Relaxed structures from a DFT study of the aqueous equilibrium [Pd(H2O)4]²⁺ + C5H7O2⁻ ⇌ [Pd(C5H7O2)(H2O)2]⁺ + 2 H2O; ligand, in any protonation state: acetylacetonate

They can include metastable forms and fragments. Learned potentials proposed many of the starting structures.

A dissolved species (5 C, 11 H, 4 O and 1 Pd atoms, charge +1, singlet), relaxed in B3LYP-D4 in a continuum of water:
21
pbc="F F F"
Pd 0.549 1.114 -1.066
C -1.97 -2.274 -0.66
C -1.008 -1.186 -0.278
O -0.69 -0.4 -1.246
C -0.535 -1.091 1.039
C 0.363 -0.133 1.532
C 0.781 -0.157 2.974
O 0.898 0.816 0.845
H -1.528 -2.881 -1.467
H -2.891 -1.82 -1.059
H -2.216 -2.918 0.193
H -0.9 -1.833 1.747
H 0.308 -0.981 3.521
H 1.877 -0.254 3.033
H 0.511 0.802 3.445
O 0.288 1.484 -3.106
O 1.806 2.784 -0.979
H -0.386 0.903 -3.503
H 2.185 2.919 -0.092
H -0.007 2.394 -3.293
H 2.568 2.712 -1.581

A dissolved species (5 C, 11 H, 4 O and 1 Pd atoms, charge +1, singlet), relaxed in B3LYP-D4 in a continuum of water:
21
pbc="F F F"
Pd 0.512 1.145 -1.043
C -2.036 -2.224 -0.655
C -1.066 -1.144 -0.266
O -0.734 -0.363 -1.233
C -0.602 -1.052 1.054
C 0.303 -0.103 1.551
C 0.711 -0.131 2.997
O 0.853 0.839 0.868
H -1.587 -2.844 -1.448
H -2.944 -1.762 -1.074
H -2.303 -2.857 0.2
H -0.98 -1.789 1.761
H 0.227 -0.95 3.541
H 1.806 -0.238 3.063
H 0.448 0.831 3.466
O 0.162 1.58 -3.059
O 1.786 2.8 -0.938
H 0.971 1.78 -3.563
H 2.248 2.859 -0.082
H -0.264 0.84 -3.527
H 2.489 2.782 -1.613

A dissolved species with 12 outer waters (5 C, 35 H, 16 O and 1 Pd atoms, charge +1, singlet), relaxed in B3LYP-D4 in a continuum of water:
57
pbc="F F F"
Pd -0.031 -0.093 1.07
C -1.851 -3.888 1.785
C -1.025 -2.657 2.027
O -0.987 -1.836 1.034
C -0.364 -2.49 3.252
C 0.467 -1.418 3.613
C 1.153 -1.408 4.949
O 0.722 -0.393 2.882
H -1.378 -4.49 0.992
H -2.848 -3.595 1.422
H -1.947 -4.497 2.692
H -0.493 -3.279 3.99
H 0.899 -2.291 5.547
H 2.243 -1.37 4.793
H 0.869 -0.495 5.496
O -0.854 0.258 -0.775
O 0.945 1.732 1.093
H -0.921 1.224 -1.038
H 1.801 1.615 1.606
H -0.307 -0.178 -1.493
H 1.218 2.084 0.193
O -1.351 -0.424 -4.577
H -1.621 0.525 -4.443
H -1.228 -0.536 -5.532
O -2.103 4.419 0.122
H -1.854 5.348 0.005
H -1.668 4.137 0.966
O 3.122 1.079 2.467
H 3.427 0.422 1.8
H 2.544 0.55 3.047
O -0.954 2.738 -1.67
H 0.019 2.88 -1.634
H -1.361 3.395 -1.046
O 0.521 -1.001 -2.668
H -0.05 -0.81 -3.451
H 0.212 -1.878 -2.328
O -0.748 -3.137 -1.545
H -0.894 -2.711 -0.678
H -1.553 -2.917 -2.072
O -2.024 2.154 -4.113
H -2.983 2.278 -4.042
H -1.663 2.414 -3.228
O -0.881 3.415 2.352
H -0.402 4.063 2.889
H -0.185 2.844 1.955
O -2.812 -2.353 -3.217
H -2.363 -1.635 -3.723
H -3.549 -1.917 -2.762
O 1.746 2.617 -1.266
H 2.409 3.323 -1.237
H 2.211 1.797 -1.609
O 2.845 0.312 -2.02
H 3.128 -0.096 -1.172
H 2.056 -0.209 -2.297
O 3.541 -0.818 0.468
H 2.817 -1.433 0.673
H 4.34 -1.37 0.453
